Relaxed structures: P63/mcm Ti5Si3(0001) on R-3m Bi2Te3(0001)

1 cell of Ti5Si3(0001) on 3 of Bi2Te3(0001), with [11-20] along [10-10]; the film is strained by +2.3% and +2.3% in the plane and −0.8% along its normal. The learned potential PET-MAD placed the film on the substrate, for up to three pairs of terminations. DFT then relaxed up to 6 Å on each side of the interface, with the rest of the substrate held and the rest of the film rigid, and the same atoms of each slab alone.

The strained slab of P63/mcm Ti5Si3(0001) alone (15 Si and 25 Ti atoms), relaxed in r2SCAN+rVV10:
40
Lattice="0 7.6092 0 -6.5898 -3.8046 0 0 0 25.6" pbc="T T F"
Ti -2.208 3.776 7.159
Ti -0.01 7.58 7.159
Si -1.845 1.449 8.256
Si -4.404 4.627 8.258
Si -0.372 5.253 8.257
Ti -6.136 -1.028 8.548
Ti -2.671 -1.029 8.548
Ti -4.404 1.972 8.548
Ti -2.206 3.776 9.605
Ti -0.01 7.58 9.605
Ti -4.402 -1.95 10.877
Ti -6.067 0.931 10.876
Ti -2.739 0.931 10.876
Si -0.394 2.285 10.96
Si -4.402 2.951 10.96
Si -1.822 6.09 10.96
Ti -2.206 3.775 12.169
Ti -0.009 7.58 12.169
Ti -6.06 -0.981 13.447
Ti -2.75 -0.988 13.446
Si -1.824 1.458 13.446
Ti -4.397 1.881 13.447
Si -4.403 4.604 13.446
Si -0.391 5.264 13.446
Ti -2.208 3.775 14.72
Ti -0.008 7.58 14.721
Ti -4.402 -1.91 15.933
Ti -6.035 0.912 15.934
Ti -2.773 0.912 15.933
Si -0.415 2.273 15.973
Si -4.403 2.974 15.976
Si -1.801 6.079 15.972
Ti -2.207 3.776 17.403
Ti -0.011 7.578 17.404
Ti -6.012 -0.955 18.323
Ti -2.801 -0.956 18.32
Ti -4.404 1.82 18.323
Si -1.854 1.442 18.422
Si -4.405 4.636 18.419
Si -0.363 5.247 18.424

The interface (18 Bi, 15 Si, 27 Te and 25 Ti atoms), relaxed in r2SCAN+rVV10:
85
Lattice="0 7.6092 0 -6.5898 -3.8046 0 0 0 56" pbc="T T F"
Te -6.583 -3.8 6.741
Te -4.386 0.005 6.741
Te -2.189 3.81 6.741
Bi -4.386 -2.531 8.448
Bi -6.583 1.273 8.448
Bi -2.19 1.273 8.448
Te -6.586 -1.264 10.512
Te -2.193 -1.264 10.512
Te -4.39 2.54 10.512
Bi -4.393 0 12.549
Bi 0 0 12.549
Bi -2.197 3.805 12.549
Te -4.393 -2.536 14.267
Te -2.197 1.268 14.267
Te 0 5.073 14.267
Te -2.197 -1.268 17.28
Te -4.393 2.536 17.28
Te 0 2.536 17.28
Bi -4.393 0 18.999
Bi 0 0 18.999
Bi -2.197 3.805 18.999
Te -4.393 -2.536 21.037
Te -2.197 1.268 21.037
Te 0 5.073 21.037
Bi -2.197 -1.268 23.076
Bi -4.393 2.536 23.076
Bi 0 2.536 23.076
Te -4.393 0 24.795
Te 0 0 24.795
Te -2.197 3.805 24.795
Te -4.393 -2.536 27.807
Te -2.197 1.268 27.807
Te 0 5.073 27.807
Bi -2.197 -1.268 29.526
Bi -4.393 2.536 29.526
Bi 0 2.536 29.526
Te -4.37 0.025 31.588
Te -0.035 0.009 31.587
Te -2.188 3.771 31.587
Bi -4.396 -2.537 33.448
Bi -2.198 1.27 33.58
Bi -0.003 5.073 33.714
Te -6.521 -1.427 35.377
Te -2.371 -1.25 35.376
Te -4.294 2.678 35.376
Ti -0.002 5.073 36.609
Si -4.412 0.408 38.035
Si -1.839 3.617 38.034
Si -0.345 7.392 38.034
Ti -6.11 -1.527 38.108
Ti -4.41 3.083 38.107
Ti -2.664 6.056 38.107
Ti -2.198 1.27 39.123
Ti -0.002 5.074 39.203
Si -1.789 -1.022 40.53
Ti -4.401 -0.642 40.541
Si -4.389 2.061 40.53
Si -0.417 2.77 40.53
Ti -6.032 4.124 40.54
Ti -2.753 4.133 40.541
Ti -2.199 1.27 41.781
Ti -0.003 5.073 41.794
Ti -6.052 -1.584 43.06
Ti -2.743 -1.575 43.059
Si -0.383 -0.22 43.058
Si -4.396 0.442 43.058
Ti -4.392 3.164 43.058
Si -1.818 3.587 43.058
Ti -2.199 1.271 44.323
Ti -0.003 5.073 44.331
Si -1.821 -1.019 45.56
Ti -4.4 -0.628 45.586
Si -4.372 2.088 45.561
Si -0.406 2.742 45.563
Ti -6.043 4.117 45.587
Ti -2.742 4.127 45.584
Ti -0.002 5.076 46.846
Ti -2.201 1.272 47.015
Ti -6.013 -1.578 47.925
Ti -4.412 3.205 47.922
Ti -2.759 6.003 47.926
Si -4.425 0.452 48.145
Si -1.795 3.61 48.139
Si -0.374 7.365 48.144
Ti -0.006 5.079 49.279

The strained slab of P63/mcm Ti5Si3(0001) alone (15 Si and 25 Ti atoms), relaxed in r2SCAN+rVV10:
40
Lattice="0 7.6092 0 -6.5898 -3.8046 0 0 0 25.6" pbc="T T F"
Ti -0.001 5.072 6.564
Si -4.413 0.408 7.669
Si -1.836 3.615 7.667
Si -0.347 7.388 7.666
Ti -6.085 -1.545 7.922
Ti -4.41 3.114 7.922
Ti -2.692 6.039 7.924
Ti -2.198 1.267 8.824
Ti -0.002 5.072 8.993
Ti -4.399 -0.626 10.244
Ti -6.048 4.113 10.242
Ti -2.737 4.119 10.243
Si -1.808 -1.019 10.302
Si -4.374 2.072 10.301
Si -0.412 2.748 10.301
Ti -2.199 1.268 11.528
Ti -0.002 5.071 11.519
Ti -6.052 -1.586 12.801
Ti -2.743 -1.577 12.801
Si -0.383 -0.222 12.8
Si -4.396 0.44 12.8
Ti -4.392 3.162 12.8
Si -1.818 3.585 12.8
Ti -2.199 1.269 14.065
Ti -0.003 5.071 14.073
Si -1.821 -1.021 15.301
Ti -4.4 -0.631 15.328
Si -4.372 2.086 15.303
Si -0.406 2.739 15.305
Ti -6.043 4.115 15.329
Ti -2.742 4.124 15.326
Ti -0.002 5.074 16.587
Ti -2.201 1.27 16.757
Ti -6.013 -1.58 17.667
Ti -4.412 3.203 17.664
Ti -2.759 6 17.667
Si -4.425 0.45 17.887
Si -1.795 3.608 17.881
Si -0.374 7.362 17.886
Ti -0.006 5.077 19.021

The interface (18 Bi, 15 Si, 27 Te and 25 Ti atoms), relaxed in r2SCAN+rVV10:
85
Lattice="0 7.6092 0 -6.5898 -3.8046 0 0 0 56" pbc="T T F"
Te -6.583 -3.8 6.741
Te -4.386 0.005 6.741
Te -2.189 3.81 6.741
Bi -4.386 -2.531 8.448
Bi -6.583 1.273 8.448
Bi -2.19 1.273 8.448
Te -6.586 -1.264 10.512
Te -2.193 -1.264 10.512
Te -4.39 2.54 10.512
Bi -4.393 0 12.548
Bi 0 0 12.548
Bi -2.197 3.805 12.548
Te -4.393 -2.536 14.267
Te -2.197 1.268 14.267
Te 0 5.073 14.267
Te -2.197 -1.268 17.28
Te -4.393 2.536 17.28
Te 0 2.536 17.28
Bi -4.393 0 18.999
Bi 0 0 18.999
Bi -2.197 3.805 18.999
Te -4.393 -2.536 21.037
Te -2.197 1.268 21.037
Te 0 5.073 21.037
Bi -2.197 -1.268 23.075
Bi -4.393 2.536 23.075
Bi 0 2.536 23.075
Te -4.393 0 24.794
Te 0 0 24.794
Te -2.197 3.805 24.794
Te -4.393 -2.536 27.807
Te -2.197 1.268 27.807
Te 0 5.073 27.807
Bi -2.197 -1.268 29.526
Bi -4.393 2.536 29.526
Bi 0 2.536 29.526
Te -4.392 0.036 31.585
Te -2.164 3.786 31.586
Te -0.031 7.591 31.585
Bi -4.393 5.072 33.504
Bi -6.589 1.266 33.629
Bi -2.195 1.267 33.628
Te -6.526 -1.306 35.312
Te -2.267 -1.306 35.312
Te -4.396 2.615 35.312
Si -0.336 -0.19 38.044
Si -4.396 0.388 38.043
Si -1.866 3.615 38.045
Ti -6.143 -1.524 38.087
Ti -2.649 -1.525 38.087
Ti -4.396 3.059 38.087
Ti -2.199 1.271 39.113
Ti -0.002 5.076 39.113
Si -1.783 -1.025 40.511
Si -4.396 2.059 40.512
Si -0.418 2.779 40.511
Ti -6.03 -3.476 40.555
Ti -4.396 -0.646 40.555
Ti -2.761 4.132 40.556
Ti -2.199 1.272 41.774
Ti -0.003 5.075 41.774
Ti -6.053 -1.582 43.055
Ti -2.743 -1.573 43.055
Si -0.384 -0.218 43.054
Si -4.396 0.444 43.054
Ti -4.392 3.166 43.054
Si -1.818 3.588 43.054
Ti -2.199 1.273 44.324
Ti -0.003 5.075 44.326
Si -1.814 -1.043 45.544
Si -4.396 2.097 45.545
Si -0.385 2.76 45.545
Ti -6.047 -3.487 45.589
Ti -4.394 -0.624 45.589
Ti -2.743 4.121 45.587
Ti -2.198 1.274 46.886
Ti -0.003 5.076 46.886
Ti -6.045 -1.578 47.942
Ti -2.745 -1.577 47.942
Ti -4.393 3.177 47.941
Si -0.389 -0.22 48.183
Si -4.395 0.458 48.183
Si -1.808 3.586 48.183
Ti -2.197 1.276 49.325
Ti -0.005 5.08 49.325

The strained slab of P63/mcm Ti5Si3(0001) alone (15 Si and 25 Ti atoms), relaxed in r2SCAN+rVV10:
40
Lattice="0 7.6092 0 -6.5898 -3.8046 0 0 0 25.6" pbc="T T F"
Si -0.329 -0.187 7.104
Si -4.395 0.38 7.103
Si -1.872 3.619 7.104
Ti -6.096 -1.552 7.257
Ti -2.692 -1.551 7.257
Ti -4.396 3.109 7.257
Ti -2.198 1.271 8.178
Ti -0.002 5.074 8.178
Ti -6.034 -3.481 9.632
Si -1.781 -1.026 9.627
Ti -4.395 -0.642 9.632
Si -4.395 2.057 9.627
Si -0.417 2.778 9.626
Ti -2.756 4.128 9.633
Ti -2.198 1.271 10.872
Ti -0.002 5.074 10.872
Ti -6.052 -1.584 12.154
Ti -2.742 -1.575 12.153
Si -0.383 -0.219 12.153
Si -4.395 0.442 12.153
Ti -4.391 3.164 12.153
Si -1.817 3.587 12.153
Ti -2.198 1.272 13.423
Ti -0.002 5.074 13.425
Si -1.813 -1.045 14.643
Si -4.396 2.095 14.643
Si -0.384 2.759 14.644
Ti -6.046 -3.489 14.687
Ti -4.393 -0.626 14.687
Ti -2.742 4.12 14.686
Ti -2.197 1.273 15.984
Ti -0.002 5.075 15.984
Ti -6.043 -1.579 17.041
Ti -2.744 -1.578 17.041
Ti -4.391 3.175 17.04
Si -0.388 -0.221 17.282
Si -4.394 0.457 17.282
Si -1.807 3.584 17.281
Ti -2.196 1.274 18.423
Ti -0.004 5.078 18.423
